Relaxed surfaces of NiPdCuO4 (P4122)

Miller indices refer to the conventional cell with roughly a = 5.9 Å, c = 8.5 Å. A slab's termination, or an adsorbate's site, needn't be the most stable one. Unless it was free, the lattice is the bulk crystal's, which may come from another functional.

A (211) slab (20 Cu, 20 Ni, 80 O and 20 Pd atoms, net moment 14 μB), relaxed in r2SCAN with the first 48 atoms held:
140
Lattice="10.215 0 0 -3.3119 11.3418 0 0 0 26.9875" pbc="T T F"
Pd 6.798 5.944 11.634
Ni 8.454 0.32 11.711
O 8.526 5.062 12.199
O 7.726 7.676 12.182
O 6.799 10.738 12.238
O 9.4 1.985 12.259
O 3.53 4.941 12.283
O 1.866 10.692 12.275
O 4.309 2.106 12.413
O 2.593 7.805 12.46
Cu 1.684 4.425 12.595
Cu 0.007 10.089 12.641
Ni 5.929 1.105 12.913
Ni 5.073 3.882 12.893
Pd -0.839 6.771 12.916
Ni 0.765 1.038 12.955
Pd 4.22 6.714 12.952
Pd 3.417 9.6 12.97
Cu 8.461 3.37 13.243
Cu 6.826 9.086 13.258
O 7.508 0.057 13.443
O 5.871 5.65 13.427
O 2.385 0.139 13.621
O 1.619 2.729 13.632
O 6.616 2.859 13.562
O 4.967 8.486 13.631
O 0.789 5.84 13.668
O 0.035 8.433 13.654
Pd 3.347 1.827 14.163
Ni 1.691 7.545 14.241
O 5.074 0.945 14.729
O 4.274 3.559 14.712
O 0.078 0.824 14.812
O -1.585 6.576 14.805
O 3.347 6.621 14.768
O 2.637 9.21 14.788
O -2.454 9.331 14.943
O -0.859 3.688 14.99
Cu 8.448 0.308 15.124
Cu 6.77 5.973 15.171
Pd 5.925 2.655 15.446
Ni -0.835 8.331 15.443
Ni -1.691 11.107 15.422
Pd 0.769 2.597 15.482
Pd -0.035 5.483 15.499
Ni 4.216 8.263 15.485
Cu 3.375 4.969 15.788
Cu 1.698 10.595 15.772
O 8.947 1.881 7.091
O 7.139 7.545 7.166
O 3.686 1.808 7.27
O 1.944 7.755 7.277
O 1.115 10.429 7.465
O 2.638 4.71 7.609
Pd -0.706 3.571 7.674
Ni 5.09 0.806 7.938
Pd 4.299 3.581 7.94
Pd 3.414 6.575 7.938
Ni -2.474 9.06 7.882
Ni 2.615 9.358 7.932
Cu 2.026 1.336 7.966
Cu 0.4 6.99 7.98
Cu 8.224 0.772 8.27
Cu 6.522 6.391 8.343
O 4.142 8.401 8.316
O 5.873 2.431 8.372
O 0.045 5.262 8.536
O -1.728 10.872 8.498
O 3.306 11.097 8.514
O -0.78 8.364 8.551
O 0.925 2.721 8.653
O 4.942 5.411 8.686
Pd 0.053 10.072 9.126
Ni 1.737 4.424 9.226
O 6.963 9.025 9.692
O 4.25 0.45 9.751
O 8.593 3.476 9.832
O 1.745 9.198 9.765
O 9.303 0.596 9.902
O 3.342 3.529 9.894
O 2.584 6.016 9.912
O 7.691 6.235 9.864
Cu 6.779 2.856 10.015
Cu 5.071 8.524 9.984
Ni -0.862 5.189 10.342
Ni -1.705 7.988 10.343
Pd -0.047 2.379 10.425
Pd -2.585 10.8 10.379
Pd 2.615 10.898 10.423
Ni 4.21 5.158 10.47
Cu 3.32 1.864 10.789
Cu 1.665 7.458 10.766
O 0.791 4.155 10.868
O -0.935 9.751 10.882
O -0.192 6.93 10.997
O 1.483 1.222 11.074
O 6.795 1.224 11.123
O 5.827 4.276 11.058
O 5.067 6.855 11.097
O 4.243 9.952 11.139
O 2.416 1.547 15.983
O 0.735 7.28 16.01
O 5.095 9.913 16.002
O -0.153 10.09 15.976
O 6.814 4.312 16.11
O 1.531 4.382 16.112
O 7.585 1.747 16.176
O 5.8 7.324 16.166
Pd 6.764 9.028 16.676
Ni 8.447 3.422 16.773
O -2.569 10.765 17.226
O -0.798 5.049 17.333
O 3.536 7.973 17.322
O -1.721 8.166 17.271
O 5.18 2.537 17.355
O -0.016 2.566 17.359
O 4.447 5.215 17.397
O 2.622 10.879 17.496
Cu 9.808 0.802 17.903
Cu 3.126 1.919 17.895
Ni 5.951 4.239 17.897
Cu 8.212 6.39 17.888
Ni 5.075 6.952 17.935
Cu 1.471 7.533 17.856
Pd 6.712 1.356 18.03
Ni 0.788 4.215 17.983
Pd -0.885 9.893 18.031
Pd 4.195 9.755 18.061
O 7.429 3.195 18.414
O 5.801 8.621 18.405
O 6.537 5.912 18.476
O 8.233 0.187 18.642
O 2.308 3.42 18.644
O 3.231 0.225 18.705
O 1.401 5.83 18.658
O 0.838 9.129 18.653
Ni 1.557 10.813 19.025
Pd 3.267 5.115 19.091
O 4.231 6.674 19.514
O 5.669 0.927 19.612

A (001) slab (16 Cu, 16 Ni, 64 O and 16 Pd atoms, net moment 16 μB), relaxed in r2SCAN with the first 54 atoms held:
112
Lattice="5.9378 0 0 0 11.8756 0 0 0 30.9039" pbc="T T F"
O 4.467 5.84 12.223
O 4.467 11.778 12.223
O 4.475 3.121 12.271
Ni 0 4.502 12.335
Pd 2.969 4.495 12.335
O 4.475 9.059 12.271
Ni 0 10.44 12.335
Pd 2.969 10.433 12.335
O 1.463 3.121 12.399
O 1.47 5.84 12.447
O 1.463 9.059 12.399
O 1.47 11.778 12.447
Cu 4.472 1.466 13.374
Cu 4.472 7.404 13.374
O 0.097 4.467 14.301
O 2.817 4.475 14.349
O 0.097 10.405 14.301
O 2.817 10.413 14.349
Ni 1.436 0 14.413
Pd 1.443 2.969 14.413
Ni 1.436 5.938 14.413
Pd 1.443 8.907 14.413
O 0.097 1.47 14.525
O 2.817 1.463 14.477
O 0.097 7.408 14.525
O 2.817 7.4 14.477
Cu 4.472 4.472 15.452
Cu 4.472 10.409 15.452
O 1.47 0.097 16.379
O 1.463 2.817 16.427
O 1.47 6.035 16.379
O 1.463 8.755 16.427
Ni 0 1.436 16.491
Pd 2.969 1.443 16.491
Ni 0 7.373 16.491
Pd 2.969 7.381 16.491
O 4.467 0.097 16.603
O 4.475 2.817 16.555
O 4.467 6.035 16.603
O 4.475 8.755 16.555
Cu 1.466 4.472 17.53
Cu 1.466 10.409 17.53
O 3.121 1.463 18.505
O 5.84 1.47 18.457
O 3.121 7.4 18.505
O 5.84 7.408 18.457
Ni 4.502 0 18.569
Pd 4.495 2.969 18.569
O 3.121 4.475 18.633
Ni 4.502 5.938 18.569
Pd 4.495 8.907 18.569
O 3.121 10.413 18.633
O 5.84 4.467 18.681
O 5.84 10.405 18.681
Cu 4.599 10.361 7.855
O 1.376 0.188 8.124
O 1.378 8.604 8.125
O 4.55 0.229 8.242
Pd 2.924 1.471 8.168
O 1.38 2.727 8.164
O 1.386 6.077 8.213
Pd 2.93 7.321 8.213
O 4.55 8.604 8.239
Ni 0.031 1.473 8.27
O 4.542 2.729 8.279
Ni 0.038 7.324 8.323
O 4.553 6.094 8.444
Cu 1.371 10.337 8.933
Cu 1.377 4.39 9.012
Ni 4.501 0.015 10.276
O 3.163 1.447 10.315
O 5.84 1.489 10.261
Pd 4.493 2.963 10.261
O 3.109 4.457 10.305
O 5.815 4.481 10.335
Ni 4.505 5.937 10.3
O 5.842 7.409 10.318
Pd 4.5 8.881 10.295
O 3.111 10.377 10.294
O 5.833 10.406 10.321
O 3.181 7.366 10.371
Cu 1.518 1.467 11.32
Cu 1.528 7.415 11.353
Cu 1.476 1.536 19.565
Cu 1.468 7.44 19.572
O 1.434 9.111 20.529
O 4.442 3.105 20.604
O 1.446 3.158 20.595
Ni 0.01 4.498 20.634
Pd 2.947 4.495 20.628
O 4.462 5.838 20.574
O 4.461 9.058 20.603
Ni 0.004 10.441 20.602
Pd 2.958 10.432 20.625
O 1.47 11.766 20.578
O 4.479 11.753 20.577
O 1.479 5.843 20.653
Cu 4.395 1.334 21.948
Cu 4.391 7.337 21.925
O 0.161 10.488 22.459
Ni 1.439 6.012 22.641
O 2.683 10.481 22.601
Ni 1.417 11.866 22.579
O 0.163 1.352 22.739
Pd 1.439 2.874 22.746
O 0.233 4.541 22.671
O 2.697 4.539 22.693
O 0.156 7.339 22.736
Pd 1.411 8.903 22.683
O 2.695 1.333 22.758
O 2.699 7.355 22.763
Cu 4.442 4.578 23.067

A (001) slab (16 Cu, 16 Ni, 64 O and 16 Pd atoms, net moment 16 μB), relaxed in r2SCAN:
112
Lattice="8.3973 0 0 0 8.3973 0 0 0 30.9039" pbc="T T F"
Cu 4.31 2.173 7.874
O 3.271 7.089 8.127
O 0.856 1.098 8.15
O 7.446 2.866 8.161
Pd 1.031 3.101 8.178
O 3.048 3.377 8.238
O 5.044 5.281 8.173
Pd 5.272 7.252 8.22
O 5.517 0.902 8.271
Ni 7.425 1.012 8.323
O 1.284 5.139 8.271
Ni 3.18 5.252 8.269
O 7.293 7.529 8.426
Cu 2.034 8.256 8.92
Cu 6.254 4.076 8.981
O 7.292 0.953 10.324
Pd 5.299 1.061 10.323
O 3.266 1.154 10.314
Ni 3.169 3.198 10.299
O 1.203 3.271 10.329
O 3.072 5.183 10.264
Pd 1.082 5.283 10.251
O 7.445 5.366 10.273
O 0.961 7.289 10.285
Ni 7.387 7.383 10.274
O 5.173 3.083 10.353
O 5.42 7.453 10.38
Cu 4.209 6.309 11.342
Cu 0.037 2.136 11.351
O 7.449 7.283 12.175
Pd 3.118 1.087 12.34
O 5.148 1.186 12.31
O 3.257 3.087 12.28
Ni 5.213 3.195 12.341
Pd 7.316 5.279 12.303
O 0.942 5.398 12.271
Ni 1.022 7.394 12.315
O 7.199 3.259 12.392
O 5.314 5.171 12.428
O 3.005 7.459 12.408
O 1.116 0.972 12.452
Cu 2.116 4.215 13.376
Cu 6.338 8.391 13.378
O 5.311 3.246 14.306
O 7.233 5.174 14.326
O 1.11 7.456 14.332
Ni 1.016 1.024 14.416
O 3.018 0.974 14.358
Pd 7.318 3.134 14.41
Ni 5.217 5.225 14.409
Pd 3.116 7.334 14.422
O 7.437 1.122 14.514
O 0.956 3.026 14.466
O 3.224 5.327 14.526
O 5.159 7.233 14.479
Cu 8.395 6.336 15.446
Cu 4.201 2.137 15.457
O 0.975 1.129 16.378
O 7.437 3.035 16.425
O 5.159 5.321 16.39
O 3.243 7.225 16.438
Ni 7.379 1.026 16.495
Pd 1.083 3.136 16.482
O 1.18 5.172 16.546
Ni 3.182 5.223 16.488
Pd 5.278 7.333 16.494
O 5.363 0.976 16.578
O 3.089 3.257 16.572
O 7.285 7.444 16.598
Cu 2.082 0.016 17.528
Cu 6.258 4.192 17.526
O 7.282 0.972 18.476
O 1.193 3.26 18.496
O 3.083 5.17 18.452
O 5.397 7.458 18.512
Pd 5.28 1.081 18.601
O 3.256 1.199 18.633
Ni 3.177 3.196 18.589
Pd 1.08 5.286 18.564
O 7.448 5.385 18.594
O 0.942 7.286 18.623
Ni 7.383 7.394 18.563
O 5.147 3.084 18.729
Cu 8.387 2.11 19.562
Cu 4.161 6.334 19.553
O 7.176 3.254 20.524
O 1.126 0.984 20.639
O 5.151 1.167 20.631
O 3.237 3.09 20.619
Ni 5.209 3.184 20.63
O 5.304 5.151 20.58
Pd 7.297 5.26 20.581
O 0.933 5.353 20.59
O 7.423 7.282 20.551
Ni 1.029 7.397 20.605
O 2.996 7.47 20.575
Pd 3.117 1.084 20.653
Cu 6.342 8.275 21.923
Cu 2.165 4.057 21.984
O 5.303 3.331 22.478
O 2.915 0.94 22.633
Ni 1.018 1.053 22.635
O 7.079 5.101 22.633
Ni 5.171 5.211 22.581
O 7.552 1.082 22.731
Pd 7.324 3.053 22.684
O 5.15 7.065 22.743
Pd 3.168 7.299 22.726
O 1.151 7.576 22.666
O 0.927 2.891 22.777
O 3.343 5.297 22.753
Cu 8.286 6.371 23.03

A (211) slab (20 Cu, 20 Ni, 80 O and 20 Pd atoms, net moment 16 μB), relaxed in r2SCAN with the first 46 atoms held:
140
Lattice="10.215 0 0 -3.3119 11.3418 0 0 0 26.4563" pbc="T T F"
O -0.148 6.975 11.049
O 6.798 1.208 11.141
O 1.516 1.261 11.118
O 5.836 4.256 11.109
O 5.071 6.846 11.119
O 4.24 9.956 11.155
Ni 8.454 0.32 11.728
Pd 6.798 5.944 11.651
O 8.526 5.062 12.216
O 7.726 7.676 12.199
O 9.4 1.985 12.276
O 3.53 4.941 12.299
O 1.866 10.692 12.292
O 6.799 10.738 12.255
O 4.309 2.106 12.43
O 2.593 7.805 12.477
Cu 1.684 4.425 12.611
Cu 0.007 10.089 12.658
Ni 5.929 1.105 12.93
Ni 5.073 3.882 12.909
Pd -0.839 6.771 12.933
Ni 0.765 1.038 12.972
Pd 4.22 6.714 12.969
Pd 3.417 9.6 12.986
Cu 8.461 3.37 13.259
Cu 6.826 9.086 13.275
O 5.871 5.65 13.444
O 7.508 0.057 13.46
O 2.385 0.139 13.638
O 1.619 2.729 13.649
O 6.616 2.859 13.579
O 4.967 8.486 13.647
O 0.789 5.84 13.684
O 0.035 8.433 13.671
Pd 3.347 1.827 14.18
Ni 1.691 7.545 14.257
O 5.074 0.945 14.745
O 4.274 3.559 14.729
O 0.078 0.824 14.829
O -1.585 6.576 14.821
O 3.347 6.621 14.784
O 2.637 9.21 14.805
O -0.859 3.688 15.006
O -2.454 9.331 14.959
Cu 8.448 0.308 15.141
Cu 6.77 5.973 15.188
O 3.656 1.735 7.296
O 8.487 1.949 7.289
O 7.661 4.611 7.34
O 1.852 7.711 7.339
O 6.839 7.716 7.441
O 6.166 10.198 7.399
O 1.081 10.4 7.473
O 2.568 4.668 7.617
Pd -0.986 3.621 7.838
Cu 8.812 0.369 8.008
Ni 5.077 0.756 7.955
Cu 1.957 1.441 7.979
Pd 4.231 3.538 7.981
Pd 3.331 6.515 7.988
Cu 0.242 7.038 8.011
Ni -2.653 9.271 7.96
Ni 2.548 9.319 7.967
Cu 7.094 6.1 8.088
O 5.781 2.393 8.446
O 4.014 8.315 8.446
O -0.965 8.422 8.542
O 3.256 11.025 8.509
O 0.729 2.717 8.609
O 0.018 5.28 8.598
O -1.715 10.939 8.559
O 4.856 5.351 8.704
Pd 0.018 10.074 9.144
Ni 1.663 4.404 9.23
O 4.246 0.425 9.774
O 6.952 9.068 9.848
O 1.701 9.186 9.796
O 9.342 0.576 9.94
O 8.566 3.442 9.917
O 3.241 3.509 9.898
O 2.545 6.011 9.943
O 7.756 6.254 9.907
Cu 5.095 8.574 9.931
Cu 6.744 2.809 10.004
Ni -0.852 5.203 10.396
Ni -1.704 8.004 10.389
Pd -2.558 10.834 10.449
Pd 2.611 10.881 10.426
Pd -0.059 2.368 10.459
Ni 4.189 5.141 10.477
Cu 3.337 1.856 10.799
Cu 1.68 7.461 10.792
O 0.763 4.143 10.896
O -0.926 9.765 10.923
Pd 0.766 2.581 15.481
Pd 5.927 2.677 15.469
Pd -0.01 5.476 15.504
Ni -0.825 8.309 15.465
Ni 4.193 8.265 15.518
Ni -1.677 11.064 15.457
Cu 3.365 4.967 15.703
Cu 1.661 10.598 15.744
O 2.386 1.491 16.008
O 0.774 7.229 16.035
O 5.11 9.934 16.031
O -0.134 10.024 16.03
O 7.59 1.76 16.076
O 1.525 4.344 16.094
O 6.904 4.322 16.102
O 5.811 7.387 16.095
Ni 8.461 3.428 16.737
Pd 6.77 9.029 16.689
O -1.754 8.055 17.233
O -0.156 2.524 17.319
O 4.634 5.381 17.348
O -2.476 10.7 17.323
O -0.677 5.079 17.373
O 5.194 2.75 17.469
O 3.556 7.991 17.456
O 2.608 11.014 17.547
Cu 9.855 0.711 17.924
Cu 2.752 1.343 17.927
Ni 6.1 4.392 17.923
Cu 1.652 7.19 17.861
Ni 0.799 4.017 18.003
Cu 8.274 6.318 17.966
Ni 5.147 7.047 17.966
Pd 6.704 1.471 18.138
Pd -0.856 9.64 18.116
Pd 4.186 9.852 18.084
Pd 3.442 4.108 18.208
O 7.556 3.289 18.396
O 5.813 8.719 18.446
O 1.926 5.415 18.523
O 6.586 6.05 18.622
O 8.213 0.285 18.691
O 2.039 2.852 18.736
O 0.814 8.678 18.705
Ni 1.655 10.304 18.905
O 0.034 11.237 18.879

A (100) slab (8 Cu, 8 Ni, 32 O and 8 Pd atoms, net moment 7 μB), relaxed in r2SCAN with the first 22 atoms held:
56
Lattice="5.9378 0 0 0 8.312 0 0 0 26.1556" pbc="T T F"
O 0.097 0.112 11.705
O 2.817 0.064 11.713
Ni 0 2.078 11.74
Pd 2.969 2.078 11.733
O 5.84 4.044 11.705
O 3.121 4.092 11.713
Cu 1.466 5.195 11.709
Cu 4.472 7.273 11.709
O 1.47 1.966 13.078
O 4.467 2.19 13.078
Ni 1.436 0 13.175
Ni 4.502 4.156 13.175
O 4.467 6.122 13.273
O 1.47 6.346 13.273
Cu 4.472 1.039 14.641
Cu 1.466 3.117 14.641
O 3.121 4.22 14.638
O 5.84 4.268 14.646
Ni 0 6.234 14.611
Pd 2.969 6.234 14.618
O 0.097 8.2 14.646
O 2.817 8.248 14.638
O 1.121 1.839 7.14
Ni 1.282 0.072 7.332
Ni 4.547 4.228 7.342
O 4.408 6.092 7.318
O 1.342 6.411 7.402
Cu 1.568 2.911 8.524
Pd 2.907 6.201 8.639
Ni 5.903 6.221 8.648
O 3.089 4.15 8.658
O 5.882 4.19 8.682
O 2.771 8.21 8.667
O 0.027 8.171 8.782
Cu 4.368 0.787 9.085
O 4.506 6.139 9.969
O 1.425 6.283 10.062
Pd 4.502 4.135 10.191
Pd 1.427 8.29 10.216
O 1.484 2 10.324
O 4.47 2.14 10.376
O 4.456 6.149 16.004
O 1.48 6.328 15.993
Pd 1.453 0.035 16.204
O 4.544 2.148 16.159
Pd 4.486 4.122 16.171
O 1.404 2.04 16.436
Cu 1.45 4.849 17.154
Cu 4.485 7.587 17.217
O 2.86 0.078 17.634
O 5.866 3.928 17.616
O 3.067 4.056 17.604
O 0.085 0.201 17.651
Ni 5.87 2.057 17.653
Pd 2.983 2.071 17.76
O 4.559 1.968 18.849

A (111) slab (12 Cu, 12 Ni, 48 O and 12 Pd atoms, net moment 12 μB), relaxed in r2SCAN with the first 29 atoms held:
84
Lattice="8.3973 0 0 4.1987 9.3122 0 0 0 26.2536" pbc="T T F"
Cu 10.523 6.453 11.253
O 0.971 0.323 11.618
O 3.228 4.926 11.723
Ni 5.214 5.068 11.691
O 7.225 5.151 11.668
O 5.371 0.412 11.832
Ni 7.382 0.381 11.752
Cu 8.397 3.64 12.213
O 5.307 6.843 12.537
Pd 5.278 2.265 12.632
O 3.241 2.364 12.577
O 7.289 2.116 12.678
Pd 7.318 6.894 12.685
O 9.355 6.909 12.797
Cu 2.073 0.851 13.127
O 5.156 4.105 13.457
Pd 3.12 4.12 13.569
Pd 9.477 8.749 13.622
O 11.487 8.898 13.575
O 9.506 4.171 13.716
O 7.44 8.65 13.676
Cu 4.199 7.373 14.041
O 5.371 1.29 14.421
Ni 7.382 1.32 14.501
O 7.426 6.088 14.53
O 0.971 1.378 14.635
O 3.026 5.863 14.586
Ni 9.413 5.945 14.563
Cu 6.324 4.56 15.001
O 9.465 5.21 7.258
O 11.302 6.995 7.862
Ni 9.426 6.871 7.978
O 1.185 2.279 8.087
Ni 3.074 2.308 8.104
O 7.624 6.936 8.116
Cu 3.956 5.767 8.746
O 9.554 8.617 8.678
O 3.123 4.052 8.875
Pd 9.461 4.144 8.863
O 7.478 4.212 8.928
Pd 11.503 8.684 8.882
O 5.128 8.714 9.176
O 3.118 1.405 9.792
Cu 6.61 2.845 9.831
O 9.374 5.94 9.779
Pd 7.357 6.002 9.785
O 7.474 1.172 9.912
Pd 1.087 1.27 9.856
O 5.342 6.047 9.95
Cu 8.39 9.154 10.027
O 9.603 3.127 10.658
Ni 3.172 3.196 10.74
Ni 5.221 7.824 10.837
O 7.195 7.756 10.822
O 5.13 3.263 10.884
O 11.691 7.932 10.935
O 7.447 3.054 15.376
Ni 9.405 3.182 15.425
O 3.035 3.279 15.444
O 9.321 7.749 15.368
Ni 7.381 7.805 15.511
O 5.431 7.856 15.573
Cu 4.317 1.863 16.024
O 7.457 0.492 16.326
O 9.537 4.978 16.316
Pd 1.092 0.378 16.397
Cu 10.792 8.138 16.436
O 3.147 0.257 16.458
Pd 3.165 5.056 16.469
O 5.18 5.057 16.5
O 9.265 2.188 17.215
Pd 7.207 2.255 17.408
O 3.315 6.828 17.353
Pd 5.302 6.85 17.406
O 7.352 6.925 17.37
Cu 8.135 5.182 17.52
O 5.235 2.359 17.628
Cu 2.215 2.956 18.095
Ni 7.324 8.678 18.14
O 5.427 8.706 18.171
Ni 5.242 4.133 18.315
O 3.392 4.257 18.314
O 7.078 3.949 18.416
O 5.361 5.798 19.022

A (212) slab (20 Cu, 20 Ni, 80 O and 20 Pd atoms, net moment 14 μB), relaxed in r2SCAN with the first 56 atoms held:
140
Lattice="10.215 0 0 -3.4516 12.8209 0 0 0 25.9783" pbc="T T F"
O 2.41 6.967 10.791
O 4.214 0.598 10.892
Ni 0.787 3.627 10.862
Ni 5.837 3.657 10.936
O 7.492 6.699 10.938
Cu -1.824 8.472 10.906
Cu -0.133 11.643 10.919
O 9.347 0.303 10.974
O -0.068 5.391 11.317
Ni 3.312 2.312 11.44
Pd 1.586 8.716 11.442
O 5.151 5.454 11.45
O -1.978 11.875 11.477
O 3.24 11.923 11.615
O 7.457 4.167 11.931
Pd 0.782 0.879 11.986
Pd 5.841 0.904 12.049
O 2.366 3.978 11.983
Cu 3.305 5.677 12.011
Cu 4.996 8.916 11.997
O 5.93 10.618 12.031
O 0.806 10.446 12.125
O 4.968 2.68 12.438
O 0.036 2.709 12.488
Ni 6.694 5.882 12.595
O 3.137 9.185 12.649
Pd 4.968 12.299 12.593
O -1.796 9.2 12.706
O 2.41 1.467 13.028
Cu 8.391 2.972 13.143
O 0.762 7.919 13.13
Ni -2.665 10.948 13.1
O 7.492 1.199 13.176
Cu -0.133 6.143 13.157
O 5.895 7.624 13.212
Ni 2.386 10.977 13.173
O 6.695 12.712 13.555
Pd 1.586 3.216 13.68
O 8.237 6.375 13.714
Ni -0.14 9.633 13.677
O 1.699 12.774 13.688
O 3.24 6.423 13.853
Cu 3.305 0.177 14.248
Cu 4.996 3.416 14.235
Pd 7.546 8.2 14.224
O -1.086 11.299 14.221
O 4.006 11.488 14.169
O 5.93 5.118 14.268
Pd 2.39 8.225 14.287
O 0.806 4.946 14.363
O 1.517 10.001 14.676
O 6.799 10.03 14.726
Ni 6.694 0.382 14.833
Pd 4.968 6.799 14.83
O 3.137 3.685 14.887
O 8.419 3.7 14.943
O 6.67 10.194 7.343
O 0.739 2.343 7.611
O -0.797 8.821 7.723
Pd 5.869 12.049 7.69
O 8.638 0.941 7.996
O 3.489 0.869 8.119
Cu -1.817 7.291 8.125
Ni 0.07 3.881 8.214
O 6.571 7.58 8.24
Pd -1.725 10.514 8.212
O 1.637 7.51 8.311
Cu 1.826 1.302 8.561
O 2.612 12.605 8.623
O -0.814 5.732 8.687
O 4.122 6.269 8.691
Ni 0.733 9.137 8.734
Ni 5.879 9.229 8.73
O -2.643 12.233 8.797
Pd 5.052 1.332 9.123
O 1.559 4.622 9.241
Cu 3.461 4.599 9.156
Ni 3.268 7.827 9.204
O -0.002 10.768 9.171
O 5.076 10.868 9.221
O 6.654 4.681 9.438
Cu 8.337 1.578 9.651
O 2.382 9.462 9.704
Cu 3.169 11.282 9.699
O -0.881 3.285 9.796
Pd 0.791 6.384 9.751
Pd 5.812 6.479 9.767
O 4.255 3.098 9.867
O 7.395 9.712 9.907
O 4.901 8.285 10.074
Pd 8.4 4.976 10.347
O 0.014 8.162 10.329
O 6.587 1.895 10.429
Ni 6.675 11.401 10.374
O 1.663 1.89 10.47
Cu -0.105 0.664 15.346
O 5.973 2.119 15.306
O -1.051 8.778 15.281
Cu 4.952 10.259 15.275
O 0.74 2.437 15.37
Ni 7.547 5.436 15.353
Ni 2.378 5.469 15.433
O 4.064 8.531 15.359
O 6.699 7.203 15.777
O 8.246 0.892 15.873
Ni -0.145 4.103 15.927
O 1.766 7.288 15.978
Pd -1.861 10.515 15.972
O 3.271 0.939 16.059
Cu -0.113 7.358 16.136
O -1.03 5.748 16.428
Pd 2.396 2.699 16.543
Pd 7.522 2.677 16.452
O 4.007 6.085 16.466
Cu 1.442 10.545 16.615
O -2.65 12.244 16.599
O 2.492 12.385 16.556
O 1.474 4.454 16.842
O 6.707 4.454 16.96
O 4.837 11.161 17.005
Pd 4.954 1.237 17.124
Ni 3.296 7.783 17.06
O -0.297 11.111 17.065
Cu 4.82 4.552 17.164
Ni -1.013 12.792 17.473
Ni 4.097 12.778 17.494
O 4.064 2.947 17.631
O 9.108 3.304 17.554
O 2.439 9.325 17.618
O 7.327 9.818 17.583
Cu 6.63 8.038 17.793
Ni 6.452 11.409 17.932
O 6.74 1.588 17.97
O 1.673 1.591 18.066
Cu -0.171 1.751 18.149
Pd 8.276 5.157 18.173
O 4.746 8.15 18.169
O 9.094 0.173 18.518
Pd 4.137 10.077 18.552
O 7.525 6.776 18.717
